Relaxed structures from a DFT study of these cases:
- an O vacancy with 2 N in place of 2 O beside it near the interface of amorphous HfO2 on amorphous InGa3Zn2O8
- an O vacancy near the interface of amorphous HfO2 on amorphous InGa3Zn2O8

They can include metastable forms and reference structures, such as a clean host or a free molecule. Learned potentials proposed many of the starting structures, and made any amorphous part.

A periodic cell (Ga30Hf40In10N2O157Zn20, charge +4), relaxed in r2SCAN:
259
Lattice="11 0 0 0 11 0 0 0 25.96" pbc="T T T"
Ga 0.9 4.75 0.285
O 0.655 1.254 0.378
Ga 1.857 9.27 0.564
O 4.551 5.662 0.724
O 4.303 10.941 0.665
O 0.694 7.87 0.756
O 3.516 8.405 0.92
Zn 4.782 1.838 1.034
O 10.3 5.739 0.975
In 9.721 2.413 1.105
O 7.71 9.896 1.336
O 1.874 5.45 1.743
O 7.214 5.838 1.722
Zn 7.291 0.796 1.75
Zn 7.129 7.923 1.808
In 9.799 9.805 1.847
O 1.024 10.283 1.907
Ga 1.408 1.264 2.12
Zn 5.755 4.538 2.128
Ga 4.529 9.732 2.11
O 3.165 1.986 2.187
O 6.238 2.58 2.159
O 0.595 3.02 2.348
Ga 0.523 6.724 2.301
O 9.13 7.748 2.306
O 9.323 0.834 2.47
In 3.477 6.745 2.492
O 8.886 3.673 2.577
Ga 8.914 5.547 2.562
Zn 2.69 3.795 2.741
O 5.263 8.042 2.861
O 5.782 0.018 2.999
O 1.698 7.833 3.185
O 4.279 4.898 3.402
O 3.34 10.127 3.465
O 10.594 5.754 3.59
Zn 4.06 0.961 3.709
Zn 7.557 2.815 3.667
Ga 1.49 9.65 3.71
Ga 0.201 4.032 3.885
O 1.153 0.738 4.01
O 10.303 9.64 4.006
O 8.154 6.054 4.288
In 10.066 0.798 4.495
In 9.082 7.931 4.471
Ga 6.758 10.649 4.5
O 1.928 4.238 4.582
Ga 5.489 7.888 4.71
O 7.131 8.886 4.698
O 8.005 1.007 4.935
O 3.464 6.905 4.885
O 10.265 2.939 5.029
O 6.615 3.55 5.133
Ga 3.482 5.059 5.172
O 3.681 1.93 5.261
Ga 7.191 5.201 5.557
O 1.625 9.413 5.586
O 5.867 6.445 5.739
O 5.88 0.266 5.996
In 1.876 1.218 5.958
Zn 5.061 2.866 6.143
Ga 2.774 8.109 6.06
O 4.58 8.743 6.327
O 9.732 7.915 6.447
O 10.767 0.352 6.54
Zn 10.976 9.367 6.624
Ga 7.446 1.176 6.772
Ga 10.443 3.383 6.8
O 4.08 4.496 6.842
Ga 4.721 10.433 7.115
O 1.069 2.637 7.279
O 10.452 5.143 7.26
O 7.847 5.261 7.312
O 3.013 0.073 7.418
Zn 5.628 7.29 7.413
O 6.266 2.344 7.615
O 9.054 2.346 7.579
Ga 9.039 6.671 7.605
O 2.011 7.567 7.662
O 8.271 10.806 7.81
Zn 0.909 6.017 7.93
Ga 9.899 0.654 8.213
O 7.343 7.722 8.282
In 7.632 3.648 8.68
Ga 4.229 4.707 8.716
O 0.341 9.929 8.66
O 5.708 10.474 8.663
Zn 1.924 2.436 8.897
O 4.523 6.696 8.893
Ga 7.381 9.505 8.873
Ga 2.176 10.331 8.889
O 10.142 6.989 9.144
Zn 5.434 1.52 9.232
O 3.788 2.945 9.306
O 2.33 5.493 9.32
Ga 2.81 7.435 9.396
O 3.448 9.19 9.579
O 5.949 4.651 9.658
Ga 10.668 8.715 9.928
O 2.086 0.728 10.044
O 9.874 1.113 10.063
O 7.111 2.098 10.128
O 8.924 9.418 10.142
In 6.316 6.684 10.188
O 8.681 4.277 10.438
O 1.023 2.982 10.564
Ga 9.521 5.948 10.617
O 1.29 7.93 10.584
O 6.355 8.914 10.556
Ga 4.771 9.948 10.726
Ga 1.587 4.721 10.812
O 4.84 0.767 10.929
Zn 0.51 0.597 11.076
Ga 8.288 1.079 11.05
O 8.139 6.954 11.22
In 3.336 2.114 11.315
Zn 6.919 3.486 11.585
N 10.963 5.284 11.575
Ga 7.925 8.87 11.647
In 10.194 3.212 11.771
O 2.992 4.171 11.925
O 5.121 6.64 11.904
O 0.114 9.781 11.886
O 7.758 10.808 12.254
O 4.303 9.413 12.446
Ga 4.441 5.116 12.54
Ga 1.215 8.379 12.48
O 8.338 2.333 12.553
O 10.986 1.444 12.785
O 2.267 6.785 12.867
O 5.614 3.746 12.96
O 2.735 1.234 13.096
Zn 5.601 8.109 13.123
O 7.482 8.463 13.365
Zn 10.366 10.645 13.408
Hf 0.591 5.799 13.48
O 10.601 7.54 13.456
Zn 3.37 10.474 13.663
O 0.33 3.769 13.817
Hf 7.407 0.668 14.115
O 1.985 8.895 14.218
Hf 1.359 2.052 14.273
O 4.118 5.382 14.39
Zn 8.984 7.956 14.385
Hf 3.179 7.155 14.723
O 9.036 10.626 14.785
O 5.71 1.796 14.898
N 10.065 5.077 14.854
O 4.982 7.995 14.983
O 0.619 0.192 15.099
Hf 5.014 3.716 15.117
O 1.601 5.91 15.312
O 6.315 10.407 15.307
O 8.46 1.992 15.357
O 3.014 2.864 15.414
O 6.824 4.838 15.536
O 3.198 10.736 15.603
Hf 8.479 3.917 15.743
O 10.273 5.092 16.111
O 8.11 7.709 16.084
Hf 9.994 0.888 16.22
O 0.41 2.471 16.168
Hf 1.491 9.625 16.216
Hf 4.892 0.504 16.364
Hf 6.302 8.644 16.407
O 10.938 8.012 16.59
O 2.677 7.763 16.651
O 5.189 3.845 17.155
Hf 0.987 6.405 17.16
Hf 2.116 2.836 17.28
O 10.371 10.326 17.458
O 5.49 7.143 17.606
O 4.98 9.738 17.649
O 6.221 1.148 17.732
O 8.344 4.117 17.657
Hf 9.174 8.356 17.771
O 3.657 1.631 17.857
O 2.09 4.699 17.945
Hf 6.711 5.508 17.855
O 7.583 9.57 17.926
O 9.545 1.756 17.989
O 2.266 9.949 17.979
Hf 3.706 8.089 18.477
O 1.173 1.604 18.611
O 8.221 6.71 18.63
O 10.761 5.558 18.689
Hf 5.373 2.704 18.901
Hf 10.061 3.534 18.98
O 1.683 7.413 18.97
Hf 10.256 0.321 19.303
Hf 2.794 0.366 19.418
Hf 6.628 10.915 19.352
O 6.098 4.668 19.478
O 10.182 8.276 19.525
O 3.819 6.336 19.647
O 7.046 1.999 19.925
O 4.762 0.84 20.006
Hf 1.81 5.518 19.971
O 3.477 9.339 20.099
O 8.544 10.691 20.148
O 8.846 4.384 20.193
O 0.907 10.628 20.228
O 0.752 3.798 20.265
Hf 9.465 6.368 20.414
O 9.981 1.975 20.5
O 4.21 3.336 20.452
Hf 0.944 8.644 20.633
O 6.278 9.693 20.998
O 2.437 1.521 21.156
Hf 4.749 5.232 21.227
O 0.424 6.615 21.215
O 8.145 7.573 21.311
Hf 7.667 3.171 21.439
Hf 0.644 2.226 21.612
O 2.671 5.458 21.764
Hf 4.477 8.961 21.926
O 10.395 9.346 21.947
Hf 8.225 9.512 21.872
O 6.649 4.805 22.006
O 5.358 7.089 21.993
Hf 4.254 1.947 22.096
O 2.346 8.284 22.112
O 9.152 5.519 22.379
O 4.276 10.889 22.537
O 6.27 2.072 22.561
O 4.28 3.912 22.935
O 8.754 2.722 23.046
Hf 7.298 6.562 22.957
O 0.535 3.443 23.144
Hf 1.677 6.624 23.146
O 0.494 0.864 23.24
O 7.312 8.585 23.507
O 8.795 10.635 23.513
Hf 10.788 10.057 23.811
O 3.211 1.639 24.035
Hf 9.671 4.352 23.966
O 0.365 8.081 23.956
O 4.333 8.839 24.03
O 3.172 6.294 24.399
Hf 7.13 2.114 24.49
O 5.869 5.889 24.47
O 0.363 5.693 24.554
Hf 3.959 10.778 24.585
O 6.113 0.201 24.681
Hf 1.305 2.131 24.702
O 8.603 6.345 24.669
Hf 4.186 4.411 24.852
O 1.929 10.184 24.933
O 8.082 3.81 25.186
Hf 7.564 9.895 25.181
O 5.446 2.913 25.426
Hf 10.247 7.272 25.444
Hf 4.71 7.381 25.399
O 10.718 3.412 25.541
O 2.372 3.756 25.516
O 9.693 9.325 25.552
Zn 7.247 5.407 25.842
O 8.238 1.142 25.896
O 6.381 8.296 25.946

A periodic cell (Ga30Hf40In10N2O157Zn20, charge +3, net moment 1 μB), relaxed in r2SCAN:
259
Lattice="11 0 0 0 11 0 0 0 25.96" pbc="T T T"
O 6.321 8.42 0.001
Ga 0.863 4.929 0.192
O 0.622 1.456 0.488
Ga 1.829 9.406 0.568
O 4.396 10.974 0.655
O 4.546 5.764 0.76
O 0.551 8.102 0.846
O 3.456 8.486 0.93
Zn 4.854 1.879 0.954
O 10.283 5.874 0.97
In 9.716 2.454 1.074
O 7.715 9.994 1.331
O 1.854 5.625 1.652
O 7.223 5.869 1.72
Zn 7.31 0.867 1.773
Zn 7.132 7.985 1.779
In 9.801 9.854 1.862
O 1.031 10.408 1.937
O 3.218 2.002 2.091
Zn 5.748 4.585 2.064
Ga 4.561 9.795 2.114
Ga 1.438 1.347 2.192
O 6.243 2.632 2.157
Zn 2.706 3.879 2.319
Ga 0.505 6.838 2.304
O 9.089 7.821 2.332
O 9.354 0.898 2.499
O 8.92 3.706 2.532
Ga 8.944 5.577 2.542
In 3.489 6.829 2.457
O 0.841 3.179 2.581
O 5.314 8.112 2.824
O 5.817 0.072 3.037
O 1.702 7.891 3.243
O 4.159 4.793 3.306
O 3.356 10.215 3.451
Zn 7.576 2.908 3.637
O 10.628 5.809 3.587
Zn 4.128 1.068 3.65
Ga 1.507 9.72 3.709
O 10.322 9.662 4.038
O 1.16 0.767 4.051
Ga 0.366 4.177 4.082
O 8.189 6.05 4.274
In 10.077 0.824 4.537
In 9.097 7.934 4.493
Ga 6.756 10.638 4.538
O 3.668 6.932 4.7
Ga 5.545 7.844 4.685
O 7.155 8.876 4.725
O 8.03 0.952 5.013
O 10.323 2.979 5.053
O 6.656 3.579 5.13
Ga 3.656 5.05 5.099
O 3.684 2.048 5.183
O 1.82 4.713 5.17
Ga 7.307 5.201 5.605
O 1.699 9.45 5.596
O 5.922 6.386 5.734
In 1.976 1.143 5.945
Ga 2.814 8.054 5.886
O 5.866 0.216 6.051
Zn 5.127 2.813 6.149
O 4.596 8.696 6.295
O 9.836 7.789 6.439
O 10.804 0.283 6.59
Zn 0.017 9.285 6.592
Ga 7.465 1.061 6.836
O 4.123 4.46 6.816
Ga 10.482 3.23 6.861
Zn 1.634 5.233 7.105
O 1.189 2.588 7.243
Ga 4.736 10.326 7.176
O 8.107 5.199 7.291
O 2.087 7.197 7.327
O 3.055 0.081 7.431
O 10.751 4.955 7.388
Zn 5.607 7.248 7.401
O 9.114 2.224 7.633
O 6.33 2.297 7.612
Ga 9.554 6.374 7.566
O 8.276 10.688 7.87
Ga 9.919 0.501 8.257
O 7.17 7.693 8.414
In 7.699 3.586 8.657
Ga 4.295 4.564 8.732
O 0.313 9.738 8.677
O 5.719 10.418 8.732
O 4.529 6.544 8.846
Ga 2.137 10.2 8.79
Zn 2.009 2.246 8.867
Ga 7.387 9.416 8.984
O 2.397 5.211 9.1
Ga 2.775 7.205 9.079
O 3.883 2.748 9.234
O 3.473 9.032 9.241
Zn 5.485 1.457 9.296
O 10.043 6.927 9.279
O 6.038 4.58 9.599
O 2.058 0.517 10.039
Ga 10.689 8.54 10.031
O 9.928 0.947 10.096
O 7.182 1.991 10.121
In 6.33 6.637 10.158
O 8.892 9.322 10.287
O 8.794 4.159 10.409
O 1.484 7.701 10.393
O 1.153 2.857 10.527
Ga 4.647 9.838 10.54
Ga 1.629 4.649 10.673
Ga 9.527 5.849 10.727
O 6.248 8.856 10.725
O 4.807 0.611 10.963
Zn 0.512 0.239 11.093
Ga 8.313 0.927 11.075
In 3.288 1.988 11.296
O 8.108 6.826 11.365
Zn 7.17 3.5 11.508
N 0.05 5.185 11.597
In 10.363 2.99 11.732
O 3.195 4.122 11.653
O 4.986 6.655 11.774
Ga 7.841 8.771 11.789
O 0.241 9.311 11.915
Ga 1.938 8.292 12.147
O 3.671 9.158 12.138
O 7.67 10.716 12.3
O 8.454 2.221 12.502
Ga 4.471 5.096 12.474
O 10.982 1.096 12.738
O 5.979 4.072 12.833
O 2.868 0.95 13.042
O 2.302 6.623 12.959
Zn 5.378 8.054 13.014
O 1.113 3.398 13.392
Zn 10.356 10.299 13.425
Hf 0.796 5.298 13.546
O 7.256 8.295 13.468
Zn 3.413 10.195 13.766
Hf 7.319 0.76 14.098
O 9.811 6.313 14.072
Hf 1.444 1.639 14.224
O 1.98 8.7 14.32
O 4.274 5.343 14.383
Zn 7.922 6.871 14.522
N 9.987 5.076 14.55
O 5.631 2.081 14.695
O 8.892 10.636 14.702
Hf 5.75 4.077 14.937
Hf 3.147 7.047 14.863
O 4.836 8.153 14.903
O 0.488 10.885 15.084
O 8.328 2.076 15.345
O 7.467 5.033 15.289
O 6.029 10.67 15.261
O 1.604 5.731 15.426
O 2.844 2.447 15.539
O 3.188 10.678 15.622
O 0.074 2.335 15.717
Hf 9.158 3.814 15.996
Hf 9.841 0.793 16.107
Hf 4.522 1.098 16.13
O 7.748 7.641 16.33
Hf 1.42 9.495 16.267
Hf 6.118 8.933 16.466
O 2.607 7.721 16.744
O 10.855 7.947 16.668
O 5.516 4.068 16.962
O 10.946 4.323 17.072
Hf 1.754 3.083 17.157
Hf 0.902 6.302 17.284
O 5.343 7.259 17.527
O 10.288 10.365 17.482
O 5.898 1.293 17.593
O 8.415 4.42 17.685
O 9.45 1.922 17.836
Hf 6.802 5.786 17.811
Hf 9.106 8.47 17.769
O 7.562 9.824 17.757
O 3.465 2.011 17.912
O 4.987 9.771 17.989
O 2.175 10.101 17.968
O 2.237 4.853 18.117
O 0.98 1.835 18.502
Hf 3.652 8.189 18.536
Hf 5.272 2.962 18.78
O 8.198 6.921 18.791
Hf 10.081 3.745 18.986
O 10.768 5.816 18.988
O 1.627 7.54 19.039
Hf 6.4 0.034 19.209
Hf 10.073 0.496 19.224
Hf 2.677 0.583 19.346
O 6.025 4.92 19.396
O 10.13 8.487 19.541
O 6.907 2.197 19.763
O 3.812 6.577 19.774
O 4.632 1.002 19.978
Hf 1.784 5.665 20.069
O 3.244 9.524 20.15
O 8.368 10.859 20.078
O 0.751 10.884 20.196
O 8.834 4.587 20.263
O 9.868 2.139 20.445
O 4.216 3.518 20.448
O 0.723 3.93 20.367
Hf 9.461 6.563 20.516
Hf 0.934 8.86 20.585
O 6.143 9.825 20.918
O 2.361 1.683 21.133
Hf 4.764 5.397 21.224
Hf 7.608 3.298 21.311
O 0.422 6.851 21.331
O 8.07 7.761 21.359
Hf 0.542 2.292 21.596
O 2.67 5.631 21.843
Hf 8.085 9.703 21.816
Hf 4.379 9.114 21.907
O 10.293 9.517 21.94
Hf 4.22 2.083 22.021
O 6.662 4.964 21.977
O 5.309 7.247 22.06
O 2.285 8.509 22.177
O 4.24 0.033 22.537
O 6.245 2.189 22.493
O 9.146 5.764 22.489
O 8.743 2.849 22.922
O 4.278 4.027 22.921
Hf 7.244 6.746 22.987
O 0.518 3.506 23.167
Hf 1.653 6.844 23.153
O 0.439 0.978 23.28
O 7.181 8.786 23.487
O 8.681 10.818 23.487
Hf 10.656 10.197 23.769
Hf 9.685 4.418 23.88
O 3.188 1.792 24.04
O 0.349 8.273 24.019
O 4.264 8.978 24.045
Hf 7.132 2.233 24.407
O 0.307 5.849 24.523
O 5.805 5.997 24.484
O 3.115 6.4 24.461
Hf 3.948 10.925 24.579
O 6.092 0.371 24.664
Hf 1.296 2.219 24.728
Hf 4.168 4.522 24.814
O 8.473 6.659 24.752
O 8.059 3.971 25.048
O 1.935 10.416 25.009
Hf 7.503 10.011 25.171
O 5.464 3.047 25.405
Hf 10.187 7.417 25.44
Hf 4.656 7.507 25.385
O 10.69 3.552 25.549
O 9.605 9.47 25.516
O 2.354 3.865 25.562
Zn 7.232 5.52 25.819
O 8.216 1.306 25.891

A periodic cell (Ga30Hf40In10N2O157Zn20, charge +2), relaxed in r2SCAN:
259
Lattice="11 0 0 0 11 0 0 0 25.96" pbc="T T T"
O 6.325 8.371 0.003
Ga 0.861 4.92 0.186
O 0.618 1.445 0.496
Ga 1.826 9.399 0.575
O 4.534 5.752 0.746
O 4.381 10.96 0.655
O 0.566 8.076 0.816
O 3.455 8.469 0.918
Zn 4.833 1.868 0.955
O 10.278 5.873 0.969
In 9.706 2.445 1.085
O 7.707 9.966 1.343
O 1.846 5.601 1.657
O 7.23 5.864 1.724
Zn 7.301 0.849 1.774
Zn 7.13 7.969 1.795
In 9.789 9.85 1.884
Zn 5.732 4.585 2.035
O 1.016 10.393 1.954
O 3.206 1.984 2.106
O 6.236 2.632 2.138
Ga 4.553 9.78 2.111
Ga 1.423 1.334 2.213
Zn 2.692 3.861 2.349
Ga 0.492 6.827 2.298
In 3.477 6.815 2.446
O 9.102 7.809 2.365
O 9.343 0.895 2.524
O 0.826 3.156 2.605
O 8.921 3.699 2.556
Ga 8.947 5.572 2.562
O 5.305 8.096 2.824
O 5.809 0.067 3.035
O 1.687 7.888 3.227
O 4.168 4.776 3.301
O 3.352 10.191 3.455
Zn 7.537 2.927 3.62
O 10.634 5.787 3.594
Zn 4.094 1.037 3.679
Ga 1.497 9.718 3.74
O 1.179 0.757 4.097
Ga 0.367 4.161 4.112
O 10.307 9.675 4.057
O 8.197 6.045 4.304
In 9.098 7.939 4.521
Ga 6.745 10.617 4.535
In 10.082 0.826 4.576
O 3.656 6.905 4.682
Ga 5.526 7.816 4.687
O 7.135 8.85 4.726
O 8.03 0.903 5.055
O 10.381 2.95 5.127
O 6.661 3.57 5.144
Ga 3.676 5.027 5.103
O 3.68 2.082 5.179
O 1.848 4.669 5.165
Ga 7.317 5.189 5.636
O 1.667 9.392 5.607
O 5.894 6.342 5.733
Ga 2.782 8.004 5.877
O 5.822 0.181 6.034
In 1.962 1.255 6.018
Zn 5.133 2.803 6.157
O 4.569 8.656 6.287
O 9.82 7.825 6.468
O 10.838 0.337 6.649
Zn 0.023 9.317 6.658
Ga 7.413 0.981 6.859
Ga 10.523 3.231 6.946
O 4.098 4.44 6.859
Zn 1.692 5.121 7.146
Ga 4.698 10.28 7.178
O 10.77 4.994 7.332
O 8.111 5.182 7.325
O 2.101 7.117 7.311
O 3.047 0.09 7.419
O 1.266 2.69 7.376
Zn 5.577 7.227 7.395
O 6.318 2.264 7.614
Ga 9.563 6.378 7.562
O 9.147 2.244 7.712
O 8.293 10.673 7.888
Ga 9.913 0.512 8.324
O 7.129 7.686 8.402
In 7.697 3.538 8.683
O 0.306 9.756 8.716
O 5.738 10.408 8.686
Ga 4.287 4.553 8.776
Ga 2.131 10.311 8.844
O 4.509 6.553 8.878
Ga 7.356 9.395 8.996
Ga 2.748 7.236 9.059
Zn 1.946 2.406 9.151
O 2.419 5.207 9.168
O 3.449 9.077 9.225
Zn 5.424 1.351 9.271
O 9.994 6.915 9.29
O 3.906 2.776 9.43
O 6.053 4.568 9.591
O 1.991 0.666 10.04
O 7.122 1.922 10.101
Ga 10.679 8.536 10.07
O 9.848 0.919 10.181
In 6.266 6.643 10.152
O 0.587 3.265 10.307
O 8.842 9.288 10.285
O 1.466 7.659 10.357
O 8.714 4.115 10.556
Ga 1.481 4.81 10.716
Ga 9.399 5.836 10.698
Ga 4.546 9.713 10.697
O 6.208 8.816 10.776
O 4.868 0.495 11.015
Zn 0.552 0.228 11.143
Ga 8.186 0.809 11.087
O 8.006 6.793 11.323
Zn 6.935 3.426 11.492
In 3.846 2.181 11.616
In 10.138 2.841 11.729
N 10.999 5.602 11.694
O 2.817 4.058 11.825
Ga 7.854 8.703 11.819
O 5.163 6.475 11.926
O 0.214 9.393 11.857
O 3.395 9.133 12.084
Ga 1.762 8.102 12.211
O 0.011 6.906 12.422
O 7.698 10.592 12.374
O 8.215 2.138 12.529
Ga 4.108 5.144 12.547
O 5.349 3.59 12.574
O 10.855 1.043 12.747
O 2.767 1.04 12.986
O 2.527 6.425 12.987
O 0.401 3.468 13.44
Zn 5.925 7.431 13.356
Zn 10.316 10.216 13.436
O 7.704 8.086 13.581
Zn 3.298 10.211 13.624
Hf 0.65 5.435 13.756
Hf 1.291 1.728 14.128
Hf 7.386 0.707 14.153
O 1.874 8.481 14.297
O 4.497 5.354 14.418
O 5.649 1.947 14.7
Zn 8.64 6.803 14.685
O 7.621 4.738 14.754
O 8.941 10.566 14.785
Hf 5.839 3.946 14.871
Hf 3.258 7.004 14.896
O 4.979 8.053 14.895
O 0.559 10.903 15.05
N 10.207 5.737 15.162
O 8.424 2.049 15.326
O 6.099 10.588 15.302
O 1.884 5.473 15.407
O 2.805 2.321 15.465
O 3.282 10.484 15.504
O 0.12 2.295 15.762
Hf 9.286 3.925 15.795
Hf 4.531 0.951 16.109
Hf 9.873 0.786 16.159
Hf 1.448 9.451 16.223
O 7.78 7.512 16.372
Hf 6.179 8.867 16.475
O 2.599 7.685 16.714
O 10.886 8.014 16.674
O 5.664 4.077 16.863
Hf 0.649 6.123 16.95
Hf 1.806 3.026 17.134
O 10.967 4.144 17.121
O 8.435 4.458 17.462
O 5.347 7.24 17.536
O 10.307 10.351 17.522
O 5.933 1.259 17.57
Hf 6.825 5.805 17.831
Hf 9.15 8.452 17.79
O 7.596 9.772 17.772
O 9.448 1.844 17.913
O 3.525 1.991 17.859
O 2.258 10.126 17.888
O 2.173 4.859 18.034
O 5.009 9.764 17.952
O 1.045 1.791 18.501
Hf 3.621 8.194 18.5
Hf 5.319 2.936 18.726
O 8.177 6.928 18.835
Hf 10.046 3.682 18.934
O 10.729 5.857 18.861
O 1.634 7.652 19.096
Hf 6.399 0.004 19.195
Hf 10.067 0.43 19.28
Hf 2.681 0.563 19.323
O 5.999 4.903 19.357
O 10.098 8.51 19.574
O 3.792 6.544 19.695
O 6.918 2.193 19.757
Hf 1.744 5.72 19.895
O 4.646 0.979 19.958
O 8.76 4.561 20.143
O 3.272 9.531 20.14
O 8.336 10.847 20.107
O 0.794 10.848 20.182
O 0.652 3.966 20.307
O 4.255 3.471 20.405
O 9.877 2.111 20.474
Hf 9.456 6.52 20.475
Hf 0.937 8.843 20.602
O 6.14 9.788 20.919
O 2.362 1.7 21.119
Hf 4.707 5.371 21.163
Hf 7.615 3.291 21.315
O 0.377 6.84 21.305
O 8.101 7.73 21.382
Hf 0.559 2.358 21.577
O 2.619 5.598 21.725
Hf 8.077 9.677 21.828
O 6.616 4.935 21.942
Hf 4.379 9.096 21.889
O 10.263 9.559 21.941
Hf 4.226 2.062 21.987
O 5.294 7.214 22.027
O 2.3 8.463 22.171
O 9.106 5.647 22.411
O 4.228 0.019 22.528
O 6.243 2.172 22.491
O 4.233 4.007 22.884
Hf 7.224 6.694 22.944
O 8.719 2.838 22.954
Hf 1.64 6.782 23.085
O 0.504 3.525 23.175
O 0.422 0.987 23.27
O 7.183 8.736 23.501
O 8.65 10.805 23.508
Hf 10.642 10.202 23.766
Hf 9.647 4.427 23.907
O 3.173 1.776 24.043
O 0.327 8.254 23.968
O 4.271 8.967 24.039
Hf 7.131 2.201 24.407
O 3.125 6.37 24.399
O 0.315 5.837 24.516
O 5.808 5.968 24.475
Hf 3.936 10.914 24.569
O 6.082 0.341 24.667
Hf 1.28 2.208 24.723
O 8.525 6.542 24.686
Hf 4.156 4.492 24.779
O 1.922 10.4 25.009
O 8.042 3.929 25.094
Hf 7.488 9.976 25.174
O 5.445 3.018 25.388
Hf 10.198 7.41 25.41
Hf 4.647 7.482 25.361
O 2.347 3.857 25.55
O 9.591 9.44 25.516
O 10.681 3.542 25.56
Zn 7.231 5.514 25.817
O 8.207 1.277 25.91
